Relaxed structures: P212121 BaSiO3(001) on R-3m LaCuO2(11-20)

3 cells of BaSiO3(001) on 2 of LaCuO2(11-20), with [110] along [2-201]; the film is strained by +1.1% and −3.2% in the plane and +1.0% along its normal. The learned potential PET-MAD placed the film on the substrate, for up to three pairs of terminations. DFT then relaxed up to 6 Å on each side of the interface, with the rest of the substrate held and the rest of the film rigid, and the same atoms of each slab alone.

The interface (18 Ba, 20 Cu, 20 La, 94 O and 18 Si atoms), relaxed in r2SCAN+rVV10:
170
Lattice="3.6285 6.178 0 -8.4794 6.178 0 0 0 50.4" pbc="T T F"
La -1.208 3.089 7.3
La -3.633 9.267 7.3
O -7.028 5.321 7.386
O -0.974 5.321 7.386
O -3.888 7.029 7.392
O 2.166 7.029 7.392
Cu -5.458 6.177 7.451
Cu 0.596 6.177 7.451
La -2.433 6.175 9.045
La 3.621 6.175 9.045
O 0.126 2.484 9.095
O -2.551 3.688 9.092
O -2.299 8.662 9.095
Cu -6.664 9.262 9.124
Cu -0.61 9.262 9.124
O -4.976 9.866 9.092
O -7.137 5.516 11.023
O -1.083 5.516 11.023
Cu -5.454 6.178 11.02
Cu 0.6 6.178 11.02
O -3.772 6.841 11.028
O 2.282 6.841 11.028
La -1.21 3.09 11.054
La -3.635 9.268 11.054
La 0 0 12.933
O 0.139 2.431 12.933
Cu -4.24 3.089 12.933
Cu 1.814 3.089 12.933
O -2.565 3.747 12.933
La -2.425 6.178 12.933
O -2.286 8.609 12.933
O -4.99 9.925 12.933
La -1.213 3.089 14.849
O -7.127 5.52 14.849
O -1.073 5.52 14.849
Cu -5.452 6.178 14.849
Cu 0.601 6.178 14.849
O -3.777 6.835 14.849
O 2.276 6.835 14.849
La -3.638 9.267 14.849
La 0 0 16.765
O 0.139 2.432 16.765
Cu -4.24 3.089 16.765
Cu 1.814 3.089 16.765
O -2.565 3.747 16.765
La -2.425 6.178 16.765
O -2.286 8.609 16.765
O -4.99 9.925 16.765
La -1.213 3.089 18.68
O -7.127 5.52 18.68
O -1.073 5.52 18.68
Cu -5.452 6.178 18.68
Cu 0.601 6.178 18.68
O -3.777 6.835 18.68
O 2.276 6.835 18.68
La -3.638 9.267 18.68
O -2.164 8.579 20.492
O 0.19 2.423 20.62
Cu -4.121 3.037 20.584
O -2.473 3.735 20.646
La -2.428 6.165 20.577
La 3.566 6.184 20.585
O -4.924 9.911 20.624
Cu -6.591 9.203 20.71
O -3.963 6.993 22.305
Cu -5.678 6.468 22.415
O 2.088 6.858 22.449
La -3.357 9.371 22.472
La -1.131 3.139 22.642
O -7.241 5.613 22.585
Cu 0.378 6.354 22.579
O -1.262 5.673 22.673
Cu -6.592 8.849 23.754
O -5.076 9.786 23.924
O -2.756 3.908 24.119
Cu -0.565 9.04 24.129
O 0.294 1.955 24.272
La 3.217 5.862 24.282
La -3.103 6.17 24.272
O -2.183 8.303 24.43
O -4.576 6.497 26.298
O 1.935 4.905 26.427
Ba 1.243 2.221 26.718
O 0.392 8.519 26.689
Ba -2.025 9.976 26.672
O -7.658 5.652 26.784
Ba -0.363 6.111 26.794
O -0.824 3.599 27.477
Si 3.02 5.428 27.483
Si -3.957 7.203 27.594
O -2.378 7.487 27.618
Si -2.355 3.178 27.705
O -4.653 8.698 27.844
O -3.18 4.589 28.007
O 2.55 6.899 28.073
O -5.431 10.794 28.92
O -4.404 6.507 29.044
O -2.451 2.511 29.251
Si -5.226 9.199 29.341
Si -3.775 5.027 29.486
O 0.381 6.21 29.544
Si 1.691 7.134 29.483
O -6.652 8.503 29.587
O -5.051 4.156 29.887
Ba -0.255 3.794 30.349
Ba -7.015 5.921 30.326
Ba -1.826 7.837 30.333
O -2.637 5.228 30.6
O -4.194 9.19 30.561
O -0.927 0.98 30.726
O 0.904 4.076 32.699
O -5.958 6.135 32.699
O -0.713 8.194 32.699
Ba -3.535 4.622 33.024
Ba 1.71 6.681 33.024
Ba -5.152 8.741 33.024
O -1.486 3.093 33.633
O -3.103 7.212 33.633
O -4.72 11.33 33.633
Si 0.064 3.404 33.885
Si -6.798 5.463 33.885
Si -1.553 7.522 33.885
O 0.761 1.945 34.254
O -0.856 6.064 34.254
O -2.473 10.182 34.254
O 0.297 4.139 35.362
O -6.566 6.199 35.362
O -1.32 8.258 35.362
Si -0.189 5.684 35.732
Si -7.052 7.743 35.732
Si -1.806 9.803 35.732
O -4.112 4.491 35.988
O 1.133 6.55 35.988
O -5.729 8.609 35.988
Ba -2.017 2.863 36.6
Ba -3.634 6.982 36.6
Ba -5.251 11.1 36.6
O 0.363 1.45 36.921
O -1.254 5.569 36.921
O -2.871 9.687 36.921
O -3.078 2.564 38.965
O 2.168 4.623 38.965
O -4.695 6.683 38.965
Ba -5.523 4.074 39.305
Ba -0.277 6.134 39.305
Ba -7.14 8.193 39.305
O -0.71 3.536 39.998
O -7.573 5.595 39.998
O -2.327 7.655 39.998
Si -2.281 3.235 40.179
Si 2.965 5.295 40.179
Si -3.898 7.354 40.179
O -3.017 4.683 40.499
O 2.228 6.742 40.499
O -4.634 8.801 40.499
O -2.527 2.495 41.646
O -4.144 6.614 41.646
O -5.761 10.732 41.646
Si -3.607 5.075 42.027
Si 1.638 7.135 42.027
Si -5.224 9.194 42.027
O -4.943 4.23 42.291
O 0.302 6.289 42.291
O -6.56 8.348 42.291
Ba -0.216 3.776 42.809
Ba -7.079 5.836 42.809
Ba -1.833 7.895 42.809
O -0.825 1.093 43.096
O -2.442 5.212 43.096
O -4.059 9.331 43.096

The strained slab of P212121 BaSiO3(001) alone (18 Ba, 54 O and 18 Si atoms), relaxed in r2SCAN+rVV10:
90
Lattice="3.6285 6.178 0 -8.4794 6.178 0 0 0 30.24" pbc="T T F"
O -3.185 2.543 6.823
O 2.061 4.602 6.822
O -4.801 6.661 6.822
Ba -5.471 4.082 7.135
Ba -0.225 6.142 7.135
Ba -7.087 8.201 7.135
O -0.69 3.523 7.651
O -7.552 5.582 7.652
O -2.307 7.642 7.653
Si -2.246 3.231 7.903
Si 2.999 5.29 7.903
Si -3.864 7.35 7.903
O -2.907 4.722 8.284
O 2.338 6.781 8.284
O -4.525 8.839 8.284
O -2.421 2.539 9.426
O -4.039 6.657 9.427
O -5.656 10.777 9.427
Si -3.594 5.095 9.751
Si 1.651 7.155 9.751
Si -5.211 9.214 9.751
O -4.951 4.248 9.928
O 0.295 6.308 9.928
O -6.568 8.367 9.928
Ba -0.176 3.796 10.626
Ba -7.038 5.855 10.626
Ba -1.793 7.914 10.626
O -0.931 1.032 10.963
O -2.548 5.151 10.963
O -4.165 9.27 10.963
O 0.918 4.088 13.008
O -5.944 6.147 13.008
O -0.699 8.206 13.008
Ba -3.521 4.634 13.333
Ba 1.724 6.693 13.333
Ba -5.138 8.753 13.333
O -1.472 3.105 13.942
O -3.089 7.223 13.942
O -4.705 11.342 13.942
Si 0.078 3.416 14.194
Si -6.784 5.475 14.194
Si -1.539 7.534 14.194
O 0.775 1.957 14.563
O -0.842 6.075 14.563
O -2.459 10.194 14.563
O 0.311 4.151 15.671
O -6.552 6.211 15.671
O -1.306 8.27 15.671
Si -0.175 5.696 16.041
Si -7.038 7.755 16.041
Si -1.792 9.815 16.041
O -4.098 4.502 16.297
O 1.147 6.562 16.297
O -5.715 8.621 16.297
Ba -2.003 2.875 16.91
Ba -3.62 6.994 16.91
Ba -5.237 11.112 16.91
O 0.377 1.462 17.23
O -1.24 5.58 17.23
O -2.857 9.699 17.23
O -3.064 2.576 19.274
O 2.182 4.635 19.274
O -4.681 6.694 19.274
Ba -5.509 4.086 19.614
Ba -0.263 6.146 19.614
Ba -7.126 8.205 19.614
O -0.696 3.548 20.307
O -7.559 5.607 20.307
O -2.313 7.667 20.307
Si -2.267 3.247 20.488
Si 2.979 5.306 20.488
Si -3.884 7.366 20.488
O -3.003 4.694 20.808
O 2.242 6.754 20.808
O -4.62 8.813 20.808
O -2.513 2.507 21.955
O -4.13 6.626 21.955
O -5.746 10.744 21.955
Si -3.593 5.087 22.336
Si 1.652 7.146 22.336
Si -5.21 9.206 22.336
O -4.929 4.242 22.6
O 0.316 6.301 22.6
O -6.546 8.36 22.6
Ba -0.202 3.788 23.118
Ba -7.065 5.847 23.118
Ba -1.819 7.907 23.118
O -0.811 1.105 23.405
O -2.428 5.224 23.405
O -4.045 9.342 23.405
